Relaxed structures from a DFT study of the etch step (*O)3SiF + PF3(g) → (*O)2SiF2 + *OPF2 (PF3 breaking the Si-O back bond) on α-cristobalite SiO2(101) with 4.9 single silanols per nm²

They can include metastable forms, forms that only their symmetry keeps from distorting, and reference structures, such as a clean host or a free molecule. Many lattices were held, and may come from another functional. Learned potentials proposed many of the starting structures, and made any amorphous part.

A slab (4 F, 15 H, 63 O, 1 P and 32 Si atoms), relaxed in r2SCAN+rVV10 with the first 40 atoms held:
115
Lattice="12.8567 0 0 -2.0524 12.6918 0 0 0 25" pbc="T T F"
H 7.08 2.814 6
H 3.353 5.987 6
H -0.375 9.16 6
H 8.755 12.333 6
H 1.73 0.184 6.474
H 10.859 3.357 6.474
H 7.132 6.53 6.474
H 3.405 9.703 6.474
O 5.86 1.102 7.332
O 2.133 4.275 7.332
O 11.262 7.448 7.332
O 7.535 10.621 7.332
Si 6.589 2.542 7.355
Si 2.862 5.715 7.355
Si -0.866 8.888 7.355
Si 8.264 12.061 7.355
Si 2.254 0.295 7.843
O 9.267 0.518 7.774
Si 11.383 3.467 7.843
O 5.539 3.691 7.774
Si 7.656 6.64 7.843
O 1.812 6.864 7.774
Si 3.929 9.813 7.843
O 10.941 10.037 7.774
O 0 2.816 7.898
O 9.129 5.989 7.898
O 5.402 9.162 7.898
O 1.675 12.335 7.898
Si 5.232 0.017 8.345
O 2.383 1.84 8.29
Si 1.505 3.19 8.345
O 11.512 5.013 8.29
Si 10.634 6.363 8.345
O 7.785 8.186 8.29
Si 6.907 9.536 8.345
O 4.058 11.358 8.29
O 7.806 2.577 8.414
O 4.078 5.75 8.414
O 0.351 8.923 8.414
O 9.481 12.096 8.414
Si 1.646 8.06 8.849
Si 10.771 11.236 8.845
Si 9.103 1.715 8.853
O 10.412 2.662 8.857
Si 5.376 4.892 8.852
O 6.678 5.848 8.862
O 2.952 9.019 8.87
O -0.773 12.183 8.868
O 1.609 3.904 9.784
O 10.717 7.068 9.793
O 6.92 10.156 9.841
O 5.239 0.573 9.876
O 5.192 4.297 10.344
O 1.431 7.434 10.322
O 10.471 10.675 10.325
O 8.948 1.155 10.377
O 0.44 2.132 11.226
O 9.09 5.606 11.168
Si 10.059 6.891 11.248
Si 4.579 0.309 11.329
Si 1.069 3.618 11.266
O 5.592 8.395 11.272
Si 6.335 9.83 11.304
O 1.736 11.59 11.318
O -0.063 4.698 11.64
O 9.164 8.167 11.622
O 3.621 1.545 11.705
Si 9.698 1.622 11.733
O 5.254 10.978 11.701
O 9.862 3.222 11.778
Si 5.797 4.438 11.843
Si 1.959 7.598 11.842
O -0.37 10.053 11.833
Si 11.082 10.841 11.81
O 11.106 0.863 11.9
O 7.297 3.843 11.919
O 3.452 6.998 11.98
Si 8.796 4.385 12.178
O 2.024 9.156 12.247
O -1.478 12.389 12.157
Si 12.661 1.099 12.274
O 2.27 3.702 12.339
O 5.857 5.989 12.291
O 11.225 6.715 12.349
Si 1.102 10.479 12.33
Si 4.985 7.34 12.354
O 7.469 9.931 12.439
O 5.735 0.202 12.496
Si 3.494 2.74 12.807
O 4.862 3.59 12.846
Si -0.337 5.844 12.752
O 0.962 6.804 12.837
Si 8.852 9.188 12.841
O 10.057 10.26 12.909
Si 4.558 11.642 12.966
O 8.793 1.229 13.05
O 8.934 4.819 13.729
F 3.643 10.567 13.712
O 0.038 1.753 13.757
O 0.931 11.07 13.828
O 5.165 7.93 13.858
H 9.822 4.94 14.091
H 4.565 8.625 14.146
O -0.723 5.156 14.174
F 5.539 11.956 14.155
O 3.222 2.161 14.289
O 8.739 8.48 14.283
H 2.343 1.791 14.434
H -0.317 4.305 14.369
H 1.702 11.099 14.397
H 12.317 1.434 14.459
H 7.931 7.999 14.488
P 9.101 1.311 14.621
F 10.271 2.419 14.615
F 10.131 0.098 14.757

A slab (4 F, 15 H, 63 O, 1 P and 32 Si atoms), relaxed in r2SCAN+rVV10 with the first 40 atoms held:
115
Lattice="12.8567 0 0 -2.0524 12.6918 0 0 0 25" pbc="T T F"
H 7.08 2.814 6
H 3.353 5.987 6
H -0.375 9.16 6
H 8.755 12.333 6
H 1.73 0.184 6.474
H 10.859 3.357 6.474
H 7.132 6.53 6.474
H 3.405 9.703 6.474
O 5.86 1.102 7.332
O 2.133 4.275 7.332
O 11.262 7.448 7.332
O 7.535 10.621 7.332
Si 6.589 2.542 7.355
Si 2.862 5.715 7.355
Si -0.866 8.888 7.355
Si 8.264 12.061 7.355
Si 2.254 0.294 7.843
O 9.266 0.518 7.774
Si 11.383 3.467 7.843
O 5.539 3.691 7.774
Si 7.656 6.64 7.843
O 1.812 6.864 7.774
Si 3.929 9.813 7.843
O 10.942 10.037 7.774
O 0 2.816 7.898
O 9.129 5.989 7.898
O 5.402 9.162 7.898
O 1.675 12.335 7.898
Si 5.232 0.017 8.345
O 2.383 1.84 8.29
Si 1.505 3.19 8.345
O 11.512 5.013 8.29
Si 10.634 6.363 8.345
O 7.785 8.186 8.29
Si 6.907 9.536 8.345
O 4.058 11.358 8.29
O 7.806 2.577 8.414
O 4.078 5.75 8.414
O 0.351 8.923 8.414
O 9.48 12.096 8.414
Si 9.105 1.716 8.857
O 10.412 2.666 8.859
Si 5.375 4.891 8.852
O 6.677 5.846 8.863
Si 1.649 8.059 8.856
O 2.952 9.022 8.87
Si 10.77 11.238 8.851
O -0.77 12.18 8.868
O 1.605 3.914 9.779
O 10.727 7.062 9.793
O 6.897 10.164 9.838
O 5.247 0.57 9.874
O 5.181 4.283 10.338
O 1.461 7.441 10.339
O 10.453 10.714 10.343
O 8.955 1.174 10.388
O 9.021 5.634 11.131
O 0.382 2.121 11.155
Si 1.007 3.608 11.233
Si 10.026 6.892 11.225
Si 4.559 0.297 11.31
O 5.57 8.391 11.259
Si 6.28 9.843 11.29
O 1.683 11.596 11.28
O -0.123 4.697 11.594
O 9.151 8.191 11.569
O 3.597 1.541 11.66
O 5.188 10.979 11.68
Si 9.653 1.661 11.768
O 9.81 3.266 11.801
Si 5.747 4.443 11.849
Si 11.02 10.883 11.847
Si 1.924 7.615 11.883
O -0.431 10.101 11.888
O 11.069 0.942 11.997
O 7.252 3.867 11.974
O 3.423 7.061 12.103
Si 8.75 4.435 12.178
O -1.543 12.424 12.228
Si 12.633 1.163 12.313
O 2.198 3.694 12.327
O 5.802 5.991 12.281
O 1.928 9.172 12.286
Si 1.056 10.521 12.335
O 11.164 6.702 12.358
Si 4.979 7.375 12.391
O 7.421 9.961 12.421
O 5.681 0.193 12.505
Si 3.426 2.73 12.749
Si -0.39 5.817 12.734
O 4.787 3.591 12.837
O 0.901 6.787 12.828
Si 8.785 9.184 12.79
O 9.985 10.258 12.919
O 8.706 1.264 13.049
Si 4.501 11.616 12.97
O 8.954 4.968 13.699
F 3.575 10.567 13.703
O 0.005 1.878 13.756
O 0.983 11.198 13.816
O 5.157 8.025 13.862
H 0.913 1.847 14.103
H 9.83 4.822 14.087
O -0.768 5.087 14.137
F 5.501 11.942 14.137
O 2.968 2.099 14.182
H 6.055 8.095 14.212
O 8.459 8.374 14.158
H -0.469 4.175 14.256
H 8.922 7.547 14.332
H 1.63 10.863 14.443
H 3.389 1.28 14.463
P 8.998 1.366 14.63
F 10.126 2.506 14.615
F 10.018 0.167 14.799
